Relaxed structures: Ba2CN2I2

Films of Ba2CN2I2 with (010) faces were cut to different thicknesses. Each has the bulk's composition, and bare surfaces. Indices refer to the conventional cell of the ordered crystal (C2/m). The in-plane lattice was held at the bulk's, and all atoms relaxed.

Ba2CN2I2 (C2/m), relaxed in HSE06:
{"group": "C2/m", "cell": {"a": 10.641, "b": 4.768, "c": 8.459, "beta": 95.22}, "sites": [["Ba", "4i", 0.1769, 0.5, 0.8091], ["C", "2a", 0, 0, 0], ["I", "4i", 0.1339, 0.5, 0.3497], ["N", "4i", 0.1093, 0, 0.9636]]}

The (010) surface of Ba2CN2I2 (C2/m), 4.7 Å film, relaxed in HSE06:
14
Lattice="8.4526 0.041 0 -1.0281 10.5959 0 0 0 15.3741" pbc="T T F"
I 2.935 1.565 5.94
I 4.49 9.072 5.94
Ba 6.417 2.016 6.916
N 8.007 4.115 6.881
C -0.514 5.298 6.858
N -0.583 6.522 6.881
Ba 1.007 8.621 6.916
C 0 0 8.516
N -0.069 1.224 8.493
Ba 1.521 3.323 8.458
Ba 5.903 7.314 8.458
N 7.493 9.413 8.493
I 5.004 3.774 9.435
I 2.42 6.863 9.435

The (010) surface of Ba2CN2I2 (C2/m), 4.7 Å film, relaxed in PBEsol:
14
Lattice="7.9135 0.0003 0 -1.0151 10.6889 0 0 0 15.3741" pbc="T T F"
I 2.611 1.507 5.989
I 4.287 9.182 5.989
Ba 6.005 1.993 6.822
N -0.387 4.114 6.829
C -0.508 5.344 6.811
N 7.285 6.575 6.829
Ba 0.893 8.696 6.822
N 7.793 1.23 8.545
N -0.894 9.459 8.545
C 0 0 8.563
Ba 1.401 3.352 8.552
Ba 5.498 7.338 8.552
I 4.795 3.838 9.385
I 2.103 6.852 9.385

The (010) surface of Ba2CN2I2 (C2/m), 4.7 Å film, relaxed in r2SCAN:
14
Lattice="8.1274 0.0227 0 -1.0123 10.773 0 0 0 15.3741" pbc="T T F"
I 2.71 1.563 5.941
I 4.405 9.233 5.941
Ba 6.183 2.03 6.817
C -0.506 5.387 6.833
Ba 0.932 8.765 6.817
N 7.723 4.183 6.852
N -0.608 6.613 6.852
C 0 0 8.541
N -0.101 1.226 8.522
N 7.216 9.57 8.522
Ba 1.438 3.379 8.557
Ba 5.677 7.417 8.557
I 4.912 3.847 9.433
I 2.204 6.949 9.433

The (010) surface of Ba2CN2I2 (C2/m), 7.1 Å film, relaxed in HSE06:
21
Lattice="8.4526 0.041 0 -1.0281 10.5959 0 0 0 17.7482" pbc="T T F"
I 2.012 1.327 5.76
I 5.412 9.31 5.76
Ba 7.024 2.029 6.524
Ba 0.4 8.608 6.524
N -0.141 4.134 7.006
C -0.514 5.298 7.003
N 7.565 6.503 7.006
C 0 0 8.874
N 8.051 1.2 8.874
Ba 1.548 3.33 8.874
I 4.989 3.625 8.874
I 2.436 7.012 8.874
Ba 5.877 7.307 8.874
N -0.627 9.437 8.874
N -0.141 4.134 10.742
C -0.514 5.298 10.745
N 7.565 6.503 10.742
Ba 7.024 2.029 11.224
Ba 0.4 8.608 11.224
I 2.012 1.327 11.989
I 5.412 9.31 11.989

The (010) surface of Ba2CN2I2 (C2/m), 7.1 Å film, relaxed in PBEsol:
21
Lattice="7.9135 0.0003 0 -1.0151 10.6889 0 0 0 17.7482" pbc="T T F"
I 2.007 1.372 5.916
I 4.891 9.317 5.916
Ba 6.409 1.964 6.542
Ba 0.489 8.725 6.542
N -0.243 4.14 6.91
C -0.508 5.344 6.902
N 7.142 6.549 6.91
C 0 0 8.874
N 7.446 1.146 8.874
Ba 1.355 3.379 8.874
I 4.686 3.755 8.874
I 2.213 6.934 8.874
Ba 5.544 7.31 8.874
N -0.547 9.543 8.874
N -0.243 4.14 10.838
C -0.508 5.344 10.846
N 7.142 6.549 10.838
Ba 6.409 1.964 11.206
Ba 0.489 8.725 11.206
I 2.007 1.372 11.833
I 4.891 9.317 11.833

The (010) surface of Ba2CN2I2 (C2/m), 7.1 Å film, relaxed in r2SCAN:
21
Lattice="8.1274 0.0227 0 -1.0123 10.773 0 0 0 17.7482" pbc="T T F"
I 2.055 1.369 5.836
I 5.06 9.427 5.836
Ba 6.648 2.019 6.508
Ba 0.467 8.777 6.508
N -0.213 4.194 6.922
C -0.506 5.387 6.917
N 7.328 6.602 6.922
C 0 0 8.874
N 7.688 1.174 8.874
Ba 1.425 3.406 8.874
I 4.815 3.764 8.874
I 2.301 7.032 8.874
Ba 5.69 7.389 8.874
N -0.573 9.622 8.874
N -0.213 4.194 10.826
C -0.506 5.387 10.831
N 7.328 6.602 10.826
Ba 6.648 2.019 11.24
Ba 0.467 8.777 11.24
I 2.055 1.369 11.912
I 5.06 9.427 11.912

The (010) surface of Ba2CN2I2 (C2/m), 9.5 Å film, relaxed in HSE06:
28
Lattice="8.4526 0.041 0 -1.0281 10.5959 0 0 0 20.1223" pbc="T T F"
I 2.028 1.364 5.82
I 5.396 9.273 5.82
Ba 7.063 1.978 6.538
Ba 0.361 8.658 6.538
N -0.17 4.125 7.048
C -0.514 5.298 7.038
N 7.595 6.512 7.048
I 4.944 3.774 8.549
I 2.481 6.863 8.549
Ba 1.472 3.35 8.933
Ba 5.953 7.286 8.933
C 0 0 8.975
N 8.029 1.195 8.969
N -0.604 9.442 8.969
C -0.514 5.298 11.148
Ba 6.467 1.989 11.19
N -0.09 4.144 11.153
N 7.515 6.493 11.153
Ba 0.958 8.648 11.19
I 2.995 1.565 11.573
I 4.429 9.072 11.573
C 0 0 13.085
N 8.109 1.214 13.075
N -0.685 9.423 13.075
Ba 0.875 3.361 13.584
Ba 6.549 7.276 13.584
I 5.911 3.975 14.302
I 1.514 6.662 14.302

The (010) surface of Ba2CN2I2 (C2/m), 9.5 Å film, relaxed in PBEsol:
28
Lattice="7.9135 0.0003 0 -1.0151 10.6889 0 0 0 20.1223" pbc="T T F"
I 2.436 1.464 6.124
I 4.462 9.225 6.124
Ba 6.051 1.935 6.715
Ba 0.847 8.754 6.715
N 7.467 4.109 6.785
C -0.508 5.344 6.763
N -0.568 6.58 6.785
Ba 1.211 3.436 8.766
Ba 5.687 7.253 8.766
C 0 0 8.889
N 7.438 1.146 8.891
N -0.539 9.543 8.891
I 4.694 3.942 9.001
I 2.204 6.747 9.001
I 2.712 1.403 11.122
I 4.187 9.286 11.122
N -0.032 4.199 11.231
C -0.508 5.344 11.233
N 6.93 6.49 11.231
Ba 6.195 1.908 11.356
Ba 0.704 8.781 11.356
N -0.061 1.236 13.337
N 6.959 9.453 13.337
C 0 0 13.359
Ba 1.355 3.41 13.408
Ba 5.543 7.279 13.408
I 4.97 3.881 13.998
I 1.928 6.809 13.998

The (010) surface of Ba2CN2I2 (C2/m), 9.5 Å film, relaxed in r2SCAN:
28
Lattice="8.1274 0.0227 0 -1.0123 10.773 0 0 0 20.1223" pbc="T T F"
I 2.083 1.39 5.879
I 5.032 9.406 5.879
Ba 6.687 1.982 6.511
Ba 0.428 8.814 6.511
N -0.205 4.196 6.88
C -0.506 5.387 6.87
N 7.32 6.599 6.88
I 4.826 3.886 8.672
I 2.289 6.91 8.672
C 0 0 8.932
N 7.699 1.18 8.929
Ba 1.368 3.446 8.879
Ba 5.747 7.349 8.879
N -0.584 9.616 8.929
Ba 6.253 1.963 11.243
N -0.078 4.229 11.194
C -0.506 5.387 11.19
N 7.193 6.567 11.194
Ba 0.862 8.833 11.243
I 2.795 1.524 11.451
I 4.32 9.272 11.451
N 7.826 1.213 13.242
N -0.711 9.583 13.242
C 0 0 13.253
Ba 0.934 3.427 13.611
Ba 6.181 7.368 13.611
I 5.538 4.02 14.243
I 1.577 6.776 14.243

The (010) surface of Ba2CN2I2 (C2/m), 11.9 Å film, relaxed in HSE06:
35
Lattice="8.4526 0.041 0 -1.0281 10.5959 0 0 0 22.4965" pbc="T T F"
I 2.529 1.45 6
I 4.896 9.186 6
Ba 6.58 1.967 6.654
Ba 0.844 8.67 6.654
N 8.022 4.116 6.89
C -0.514 5.298 6.866
N -0.597 6.521 6.89
C 0 0 8.806
N 8.002 1.184 8.808
Ba 1.364 3.416 8.775
Ba 6.061 7.221 8.775
N -0.577 9.453 8.808
I 4.929 3.81 8.947
I 2.496 6.827 8.947
I 2.616 1.316 11.248
Ba 6.814 1.975 11.248
N -0.04 4.162 11.248
C -0.514 5.298 11.248
N 7.465 6.475 11.248
Ba 0.61 8.661 11.248
I 4.809 9.321 11.248
I 4.929 3.81 13.55
I 2.496 6.827 13.55
C 0 0 13.69
N 8.002 1.184 13.688
Ba 1.364 3.416 13.722
Ba 6.061 7.221 13.722
N -0.577 9.453 13.688
N 8.022 4.116 15.607
C -0.514 5.298 15.63
N -0.597 6.521 15.607
Ba 6.58 1.967 15.843
Ba 0.844 8.67 15.843
I 2.529 1.45 16.497
I 4.896 9.186 16.497

The (010) surface of Ba2CN2I2 (C2/m), 11.9 Å film, relaxed in PBEsol:
35
Lattice="7.9135 0.0003 0 -1.0151 10.6889 0 0 0 22.4965" pbc="T T F"
I 2.426 1.472 6.121
I 4.472 9.217 6.121
Ba 6.055 1.944 6.656
Ba 0.844 8.745 6.656
N 7.468 4.109 6.81
C -0.508 5.344 6.787
N -0.569 6.58 6.81
C 0 0 8.806
N 7.438 1.145 8.81
Ba 1.21 3.462 8.805
Ba 5.688 7.227 8.805
N -0.54 9.544 8.81
I 4.656 3.88 8.997
I 2.242 6.809 8.997
I 2.489 1.37 11.248
Ba 6.276 1.883 11.248
N -0.081 4.179 11.248
C -0.508 5.344 11.248
N 6.98 6.51 11.248
Ba 0.622 8.807 11.248
I 4.409 9.319 11.248
I 4.656 3.88 13.499
I 2.242 6.809 13.499
C 0 0 13.69
N 7.438 1.145 13.687
Ba 1.21 3.462 13.691
Ba 5.688 7.227 13.691
N -0.54 9.544 13.687
N 7.468 4.109 15.687
C -0.508 5.344 15.709
N -0.569 6.58 15.687
Ba 6.055 1.944 15.84
Ba 0.844 8.745 15.84
I 2.426 1.472 16.376
I 4.472 9.217 16.376

The (010) surface of Ba2CN2I2 (C2/m), 11.9 Å film, relaxed in r2SCAN:
35
Lattice="8.1274 0.0227 0 -1.0123 10.773 0 0 0 22.4965" pbc="T T F"
I 2.432 1.482 5.996
I 4.683 9.314 5.996
Ba 6.3 1.98 6.576
Ba 0.815 8.815 6.576
N 7.704 4.181 6.781
C -0.506 5.387 6.76
N -0.589 6.614 6.781
C 0 0 8.767
N 7.669 1.168 8.77
Ba 1.275 3.498 8.768
Ba 5.84 7.298 8.768
N -0.554 9.628 8.77
I 4.794 3.891 8.946
I 2.321 6.904 8.946
I 2.518 1.365 11.248
Ba 6.518 1.934 11.248
N -0.059 4.235 11.248
C -0.506 5.387 11.248
N 7.174 6.561 11.248
Ba 0.597 8.861 11.248
I 4.597 9.431 11.248
I 4.794 3.891 13.55
I 2.321 6.904 13.55
C 0 0 13.73
N 7.669 1.168 13.726
Ba 1.275 3.498 13.729
Ba 5.84 7.298 13.729
N -0.554 9.628 13.726
N 7.704 4.181 15.716
C -0.506 5.387 15.736
N -0.589 6.614 15.716
Ba 6.3 1.98 15.92
Ba 0.815 8.815 15.92
I 2.432 1.482 16.5
I 4.683 9.314 16.5
